Relaxed structures: amorphous Ta57Ti28Bi15 oxide

A learned potential made each cell by melting and quenching, and DFT then relaxed it at 0 K.

A cell of the glass, with its volume free (Bi4O69Ta18Ti9), relaxed in r2SCAN+rVV10:
100
Lattice="10.93 0 0 0 10.93 0 0 0 10.93" pbc="T T T"
Ta 8.677 1.132 0.037
Ta 0.396 5.552 0.011
O 0.355 3.576 0.241
Ti 7.192 9.195 0.252
Ta 1.07 10.296 0.447
O 10.307 0.354 0.521
O 9.593 6.43 0.679
O 7.554 4.645 0.905
O 7.391 0.055 1.121
O 0.155 8.731 1.232
Bi 3.668 8.092 1.319
O 8.946 2.487 1.355
O 5.63 9.295 1.529
O 2.57 3.353 1.657
Bi 5.791 3.814 1.743
O 0.977 5.894 1.843
O 8.321 8.651 1.843
Ta 9.835 7.702 2.12
O 1.97 10.363 2.101
O 4.253 0.854 2.173
O 3.783 5.831 2.201
Ta 5.908 0.143 2.382
O 0.569 1.819 2.531
O 6.636 1.987 2.795
Ta 9.952 2.684 2.938
Ta 2.401 4.871 2.86
O 6.295 5.186 3.273
O 9.154 6.164 3.256
Bi 2.357 1.041 3.447
O 2.79 8.191 3.452
O 0.034 4.191 3.624
O 0.025 7.795 3.875
O 9.296 1.264 3.956
O 3.41 3.596 3.989
O 8.371 3.712 4.103
O 6.285 10.508 4.112
Ti 7.584 5.681 4.332
Ti 10.689 5.892 4.378
O 1.694 5.749 4.531
O 0.562 10.542 4.462
Ti 7.363 2.284 4.576
O 7.035 7.55 4.719
Ta 1.653 8.847 4.671
O 8.78 9.821 4.923
O 5.81 2.808 5.285
O 3.008 10.191 5.297
Ta 7.101 9.244 5.386
Ti 4.171 3.628 5.645
Ta 10.038 0.196 5.651
O 4.166 5.488 5.741
O 9.486 5.983 5.745
O 8.165 1.433 6.036
O 0.276 1.782 6.044
O 6.951 5.124 5.958
O 3.477 1.772 6.139
O 2.01 7.737 6.138
Ti 2.505 5.874 6.371
O 5.515 9.836 6.426
O 2.348 3.914 6.461
O 10.679 9.534 6.67
Ti 3.77 10.881 6.838
Ta 1.771 2.152 7.117
O 9.666 3.764 7.274
O 0.75 5.739 7.325
O 7.608 9.063 7.357
O 9.501 0.419 7.617
Ti 6.34 5.164 7.59
Ta 9.898 5.686 7.646
O 2.18 0.34 7.694
Ti 8.726 2.316 7.666
O 4.732 4.064 7.849
O 5.653 6.933 7.874
O 7.066 3.106 7.973
O 3.875 9.271 8.041
Ta 5.705 8.775 8.123
O 4.961 1.028 8.222
O 3.11 6.28 8.162
O 9.761 7.594 8.247
O 7.932 5.713 8.349
Ta 9.584 9.489 8.354
Bi 1.819 8.388 8.607
O 1.541 2.803 8.832
Ta 5.568 2.511 9.093
O 9.128 2.093 9.453
Ta 4.001 5.335 9.535
O 0.146 9.757 9.479
O 9.829 5.132 9.642
O 6.059 4.904 9.745
O 5.935 9.444 9.835
O 8.45 10.112 9.942
O 0.935 7.016 10.024
O 4.048 3.231 10.182
O 2.306 4.942 10.402
Ta 7.976 5.677 10.36
O 6.676 1.952 10.486
O 4.36 6.803 10.551
O 7.379 7.412 10.603
O 2.477 9.181 10.597
Ta 2.058 2.871 10.759
O 1.982 1.02 10.853

A cell of the glass, with its volume free (Bi5O68Ta17Ti9), relaxed in r2SCAN+rVV10:
99
Lattice="11.3857 0 0 0 11.3857 0 0 0 11.3857" pbc="T T T"
O 5.287 6.786 0.329
O 10.237 7.729 0.299
Ti 3.838 0.916 0.445
Ta 9.205 1.111 0.545
O 7.189 3.541 0.467
O 4.949 9.455 0.57
O 0.519 4.111 0.89
Ti 6.388 5.242 0.888
Ta 3.062 9.181 1.014
O 10.085 10.914 0.957
O 2.859 2.508 1.255
O 1.144 9.133 1.299
O 7.649 1.012 1.542
Ti 6.515 2.515 1.812
O 5.218 4.119 1.933
O 3.304 10.937 1.945
O 9.89 2.259 2
O 7.51 5.967 1.979
Ti 11.093 9.928 2.12
O 4.943 1.388 2.2
O 3.405 8.023 2.427
Ta 11.131 3.524 2.501
O 2.638 5.359 3.03
O 10.033 8.918 3.138
Bi 3.511 3.348 3.196
O 0.077 11.274 3.299
O 1.078 2.638 3.393
O 7.161 2.955 3.418
O 10.414 4.925 3.413
O 5.687 10.053 3.37
Ta 4.423 0.048 3.578
Bi 8.841 6.522 3.737
Ta 3.155 6.851 3.986
O 2.788 0.895 4.192
Bi 8.714 10.296 4.262
O 4.983 7.252 4.411
O 1.743 8.036 4.42
O 7.567 8.457 4.417
Ti 1.058 0.856 4.548
O 5.282 1.153 4.863
O 7.608 5.278 4.943
Ti 6.71 3.802 4.964
Ta 5.791 8.887 4.974
O 3.832 9.898 5.043
O 4.882 4.249 5.13
O 6.878 10.63 5.613
Ti 2.138 9.294 5.703
O 1.19 10.786 5.742
O 0.668 2.163 5.798
O 2.973 6.067 5.859
O 9.343 6.997 6.004
O 9.603 9.838 6.126
O 7.153 2.577 6.263
Ta 6.405 0.849 6.496
Ti 4.104 4.778 6.745
O 0.429 7.951 6.753
O 5.62 8.683 6.829
Ta 9.984 8.273 7.035
O 3.007 3.44 7.115
O 0.855 5.005 7.198
O 2.759 8.413 7.204
Ta 1.073 2.949 7.417
Ta 1.681 6.633 7.59
O 5.772 4.778 7.678
O 10.55 2.916 7.784
O 7.718 0.442 7.856
O 5.161 0.497 7.867
O 1.488 1.278 8.255
Bi 4.398 9.544 8.292
O 3.377 5.916 8.411
O 8.527 4.423 8.577
O 9.244 7.902 8.793
Ta 6.72 4.286 9.207
O 6.587 2.46 9.277
O 1.002 6.952 9.275
Ta 10.126 3.809 9.383
O 4.987 7.734 9.424
Ta 6.693 0.48 9.473
O 0.808 3.669 9.501
O 0.26 10.35 9.523
O 6.189 9.986 9.61
Ta 1.36 0.285 9.893
O 3.033 1.897 10.301
O 5.168 4.716 10.329
O 10.281 5.552 10.303
Ta 3.985 6.228 10.289
O 8.254 0.332 10.454
O 7.49 5.794 10.472
Ta 8.947 7.125 10.476
O 9.581 2.605 10.644
Ti 5.98 8.496 10.907
O 2.827 10.786 10.886
O 5.398 0.873 11.025
O 2.641 4.984 10.988
Ta 1.867 3.186 11.084
O 2.859 7.706 11.086
O 0.591 1.483 11.15
O 7.732 8.36 11.271
Bi 0.692 6.601 11.382

A cell of the glass, with its volume free (Bi5O66Ta17Ti8), relaxed in r2SCAN+rVV10:
96
Lattice="10.799 0 0 0 10.799 0 0 0 10.799" pbc="T T T"
O 2.847 4.015 0.119
O 1.302 9.156 0.094
O 4.863 0.011 0.229
O 8.903 4.861 0.199
Bi 8.476 7.042 0.155
O 2.879 1.257 0.73
O 10.546 7.28 0.696
O 7.699 10.247 0.828
Ta 4.589 3.727 0.904
O 5.8 5.145 1.169
O 3.279 9.612 1.495
O 7.825 2.619 1.586
O 0.768 2.734 1.638
Ti 0.326 8.976 1.706
O 5.171 2.148 1.803
Ti 8.432 4.332 1.989
O 4.068 6.901 2.07
Ta 4.174 0.398 2.208
O 9.343 8.96 2.229
O 7.884 6.221 2.273
O 0.675 10.774 2.271
O 6.333 8.409 2.38
Bi 1.212 4.918 2.513
Ta 5.953 6.592 2.537
O 3.723 4.117 2.683
O 1.427 7.946 2.718
O 5.947 0.141 2.83
Ti 3.218 8.259 2.842
O 9.946 4.528 2.867
Ta 7.694 9.852 2.889
Ti 6.832 2.067 2.997
Ta 1.012 1.616 3.126
O 2.95 1.408 3.39
O 8.109 0.815 3.548
O 7.21 3.94 3.514
O 3.885 9.828 3.842
O 1.623 3.41 3.993
O 5.991 6.115 4.311
Bi 9.679 7.501 4.337
O 5.33 2.481 4.386
Ta 3.64 3.256 4.425
O 10.538 1.71 4.499
O 1.101 6 4.527
O 7.979 8.889 4.455
O 3.558 7.589 4.617
O 10.765 9.385 4.585
O 3.642 4.925 5.344
Ta 7.273 4.914 5.28
O 8.803 3.77 5.443
Ta 2.403 6.341 5.745
Ta 3.689 9.284 5.762
O 8.193 6.453 5.938
O 2.996 2.248 6.035
O 2.256 10.481 5.96
Ta 9.656 2.219 6.137
O 5.212 10.333 6.329
O 2.011 8.18 6.405
Ta 0.478 9.577 6.36
O 8.034 1.337 6.527
O 10.403 7.625 6.454
O 6.257 4.329 6.633
O 10.715 0.695 6.926
O 4.367 7.832 7.075
O 9.134 9.555 7.113
Ti 6.493 0.561 7.181
O 1.844 5.553 7.374
Ta 8.664 7.687 7.538
O 10.25 3.334 7.555
O 5.498 2.005 7.654
Ta 3.54 2.132 7.774
O 6.865 7.909 7.909
O 4.012 4.013 8.105
O 0.755 9.496 8.342
Ti 6.071 4.006 8.558
O 9.209 6.098 8.64
O 3.365 0.504 8.685
O 2.01 2.799 8.833
O 7.84 3.588 8.803
Ta 5.031 7.482 8.816
O 6.96 10.718 8.79
Bi 9.855 10.748 8.905
Ta 2.468 4.829 9.049
O 5.916 5.743 9.004
Ta 9.613 4.16 9.22
O 9.396 8.471 9.348
O 3.475 6.345 9.491
Bi 0.703 7.601 9.469
O 3.672 8.867 9.488
O 0.656 4.968 9.692
O 1.095 0.613 10.002
O 10.31 2.622 10.143
O 5.383 3.16 10.091
O 6.056 8.283 10.286
Ta 2.864 10.353 10.324
Ti 6.415 10.069 10.449
Ti 1.288 2.284 10.579

A cell of the glass, with its volume free (Bi4O69Ta18Ti9), relaxed in r2SCAN+rVV10:
100
Lattice="11.036 0 0 0 11.036 0 0 0 11.036" pbc="T T T"
O 5.303 7.157 0.162
Ti 4.402 5.48 0.351
O 4.703 9.814 0.401
O 6.395 5.002 0.549
O 2.63 6.06 0.451
Ta 10.602 8.583 0.588
Ti 6.587 10.66 0.702
O 10.281 2.392 0.771
O 8.936 7.929 0.796
O 1.453 3.602 0.919
Ta 7.196 6.915 0.953
O 8.12 3.471 1.118
O 4.409 3.728 1.27
Ta 6.188 3.053 1.427
O 6.654 8.706 1.432
O 8.355 10.668 1.376
O 5.955 1.184 1.462
Ta 1.149 5.472 1.541
O 0.446 7.271 1.682
Ti 4.671 8.379 1.758
O 2.828 8.621 2.127
O 10.894 9.814 2.192
Ta 9.507 2.997 2.473
O 10.445 4.728 2.473
O 4.923 6.588 2.491
O 7.55 6.164 2.642
O 2.054 0.24 2.693
Bi 2.842 2.211 2.652
Ta 9.412 0.038 2.833
O 10.64 1.525 3.059
O 8.181 1.599 3.067
O 2.054 5.141 3.119
O 6.304 3.724 3.181
O 5.079 9.427 3.236
Ta 1.634 9.541 3.218
O 4.547 1.171 3.738
Ta 5.815 5.546 3.856
O 0.808 8.077 4.238
O 8.999 3.72 4.327
Bi 9.5 5.802 4.347
O 8.961 10.091 4.341
O 4.196 4.994 4.543
Ta 4.641 10.608 4.625
O 2.45 2.919 4.657
O 2.833 9.783 4.747
Ti 2.366 4.956 4.964
O 6.362 6.846 5.097
O 0.493 10.569 5.155
Bi 7.403 2.287 5.289
O 0.447 5.596 5.259
O 6.623 4.434 5.622
O 6.327 10.724 5.563
O 2.649 6.667 5.772
Ti 0.799 7.394 5.873
O 9.21 1.223 6.002
Ta 9.789 10.522 6.1
O 3.612 0.552 6.154
O 10.189 8.368 6.228
O 4.747 8.858 6.271
Ti 2.861 2.299 6.414
Ti 1.92 10.628 6.426
O 8.591 6.151 6.631
O 2.536 4.193 6.719
O 1.406 1.45 6.78
Ta 6.66 5.872 6.849
O 1.91 8.662 6.924
Ta 6.348 9.612 7.167
O 8.247 9.907 7.228
O 4.756 6.034 7.302
Ta 3.592 7.608 7.289
O 6.744 1.9 7.503
O 6.768 7.805 7.697
O 10.922 10.483 7.726
O 0.055 6.405 7.85
O 4.132 2.717 8.014
Bi 9.254 7.656 8.018
O 5.325 10.697 8.323
Ti 3.26 4.462 8.439
O 7.039 4.749 8.398
O 2.372 10.679 8.356
O 2.618 6.375 8.539
O 3.992 8.57 8.891
Ta 5.661 1.63 8.95
O 1.636 4.183 9.252
Ti 0.968 6.202 9.352
Ta 0.686 10.887 9.416
O 0.674 1.677 9.594
O 9.443 3.67 9.634
O 4.456 4.81 9.767
Ta 3.681 10.243 9.846
O 4.091 1.035 10.039
O 6.814 0.26 10.141
Ta 7.759 4.359 10.076
O 0.386 7.842 10.054
O 6.397 2.85 10.273
O 8.142 6.193 10.375
Ta 0.18 3.322 10.487
O 10.35 10.195 10.511
O 1.979 10.154 10.724
O 0.01 5.32 10.808

A cell of the glass, with its volume free (Bi5O66Ta17Ti8), relaxed in r2SCAN+rVV10:
96
Lattice="11.0372 0 0 0 11.0372 0 0 0 11.0372" pbc="T T T"
O 8.445 0.745 0.076
O 5.212 4.994 0.081
O 0.076 10.772 0.074
O 8.964 5.868 0.25
O 2.349 8.042 0.433
O 4.932 8.594 0.445
O 2.496 4.27 0.506
O 4.377 1.984 0.678
O 7.23 3.564 0.833
Ta 9.345 10.294 0.954
O 9.844 2.745 1.077
Ta 0.477 3.444 1.072
Ta 4.198 3.813 1.09
O 3.07 10.812 1.145
O 6.76 6.593 1.53
Ti 3.472 8.927 1.54
Ta 8.057 2.011 1.596
O 7.489 9.456 1.628
O 1.395 1.696 1.657
O 0.362 5.438 1.657
O 6.389 1.106 2.02
O 10.522 9.124 2.073
Ta 4.438 0.894 2.416
O 8.944 0.354 2.521
O 4.024 7.335 2.527
O 4.815 4.757 2.725
O 4.916 10.084 2.671
O 3.51 2.824 2.836
O 0.548 3.474 3.076
Ta 5.722 6.579 3.053
O 2.318 8.97 3.236
O 8.283 2.864 3.334
Ti 1.636 1.719 3.546
Ti 0.479 9.104 3.522
Bi 6.912 10.22 3.522
Ta 0.195 5.375 3.644
O 2.954 0.575 3.65
O 9.367 5.366 3.706
O 0.614 7.239 3.743
O 2.322 5.438 3.777
O 0.5 0.191 4.042
O 6.364 8.051 4.049
Ti 2.794 7.243 4.14
O 5.363 1.203 4.243
Ti 3.623 4.166 4.206
O 6.707 5.409 4.349
Ta 8.088 4.231 4.634
O 4.429 6.454 4.811
O 2.213 2.958 4.938
O 10.506 9.187 5.119
O 0.31 4.854 5.457
O 4.572 3.625 5.639
O 7.129 2.884 5.728
O 2.243 7.771 5.776
Ta 0.009 0.007 5.915
Ti 6.031 7.228 5.966
O 8.012 7.446 5.99
Ta 5.457 1.676 6.083
O 11.019 1.913 6.167
O 8.744 4.593 6.414
Ta 1.087 3.443 6.512
O 3.812 1.029 6.604
O 5.349 8.584 6.639
Ta 9.426 8.365 6.745
O 2.596 5.222 6.812
O 9.439 10.503 6.777
O 6.52 0.361 6.89
O 1.431 10.444 6.851
O 5.569 5.775 7.229
Ti 1.733 6.872 7.305
O 10.942 7.361 7.325
Ti 4.4 4.474 7.425
Ta 7.63 3.57 7.628
Bi 3.488 10.186 7.647
O 5.688 3.013 7.775
O 2.315 2.84 7.87
O 0.322 4.319 8.02
O 8.598 2.177 8.161
O 2.825 8.003 8.282
O 8.544 8.771 8.271
Bi 7.942 10.967 8.529
O 3.655 4.583 9.139
O 7.528 4.613 9.205
Ta 1.742 4.056 9.317
O 1.66 6.092 9.368
O 2.528 11.003 9.445
O 6.322 9.935 9.692
Bi 3.64 6.938 10.017
O 6.672 7.013 10.005
O 1.294 2.372 10.365
O 0.11 4.497 10.48
O 8.805 8.939 10.767
Ta 7.249 5.325 10.932
Bi 10.923 6.628 10.934
Ta 6.802 8.653 10.902
Ta 1.731 0.557 10.979

A cell of the glass, with its volume free (Bi4O69Ta18Ti9), relaxed in r2SCAN+rVV10:
100
Lattice="11.0263 0 0 0 11.0263 0 0 0 11.0263" pbc="T T T"
O 5.152 1.51 0.15
Ta 3.247 2.093 0.289
Ti 10.83 2.819 0.534
O 2.956 9.217 0.54
O 7.771 0.536 0.585
O 10.189 1.152 0.561
O 1.74 5.682 0.699
O 10.182 6.799 0.705
Ta 6.911 2.098 0.834
O 6.322 7.409 0.901
Ta 8.214 7.314 1.043
O 2.319 0.683 1.128
Ta 4.67 8.506 1.11
Ti 1.422 10.009 1.204
O 8.709 9.086 1.375
O 8.543 3.288 1.486
Ta 9.369 10.883 1.748
O 3.845 3 1.815
Ta 0.721 6.571 1.914
O 0.691 3.178 1.957
O 3.712 7.106 2.185
O 1.145 8.346 2.21
O 0.029 10.542 2.402
O 6.141 2.021 2.53
O 8.235 6.285 2.613
O 5.015 9.39 2.73
O 10.571 5.25 2.859
Ta 8.815 4.313 3.108
O 5.044 5.034 3.133
O 8.642 0.539 3.295
Ta 4.787 3.084 3.455
O 1.626 6.033 3.612
O 7.052 3.872 3.729
Ta 3.615 6.044 3.748
Ta 0.928 3.941 3.926
O 2.912 4.042 3.898
O 3.882 1.566 4.12
O 9.924 3.178 4.063
O 1.283 2.082 4.322
O 7.101 8.494 4.268
O 10.01 7.984 4.582
O 4.283 7.595 4.734
Ta 5.261 9.473 4.673
O 6.169 0.125 4.82
Ti 7.806 0.8 4.959
Ta 8.335 7.318 4.992
O 8.62 5.304 5.058
O 3.554 10.241 5.058
Ta 2.432 0.863 5.17
O 0.98 10.667 5.3
Bi 1.029 8.573 5.355
O 5.106 3.526 5.499
O 7.676 2.425 5.686
Ta 6.879 4.344 5.654
O 0.641 4.407 5.7
O 6.301 6.154 5.697
O 3.619 5.539 5.818
O 5.579 8.799 6.449
O 8.452 10.882 6.374
Ta 4.75 7.081 6.726
O 2.749 1.925 6.755
Bi 9.938 3.562 6.8
O 8.369 7.706 6.804
Ta 3.677 3.952 7.057
O 3.073 7.78 7.211
O 0.263 8.811 7.282
O 7.186 4.259 7.528
O 0.134 2.263 7.971
Ti 8.023 0.164 8.095
O 4.926 3.059 8.081
O 9.711 5.354 8.08
O 4.307 5.514 8.078
O 8.399 2.01 8.249
O 2.183 3.896 8.264
O 6.126 7.081 8.348
Ti 1.726 1.743 8.458
Ti 7.841 7.832 8.548
O 1.326 10.981 8.532
O 6.276 0.83 8.599
Ti 6.768 2.752 8.579
O 4.117 9.842 8.674
O 7.441 9.488 8.818
Ta 10.947 9.717 8.894
O 9.592 10.91 9.009
O 9.821 8.035 9.23
Bi 2.699 8.387 9.236
O 1.084 6.239 9.313
O 3.394 1.228 9.544
Ta 10.242 6.128 9.645
Ti 4.937 11.025 9.655
Bi 5.431 5.684 9.937
Ti 1.81 4.585 10.065
O 8.134 6.541 10.23
O 6.893 3.299 10.309
O 1.419 2.617 10.424
O 4.125 7.283 10.392
O 3.474 4.077 10.528
O 10.674 4.403 10.494
O 0.436 9.627 10.771
O 5.42 9.874 10.998
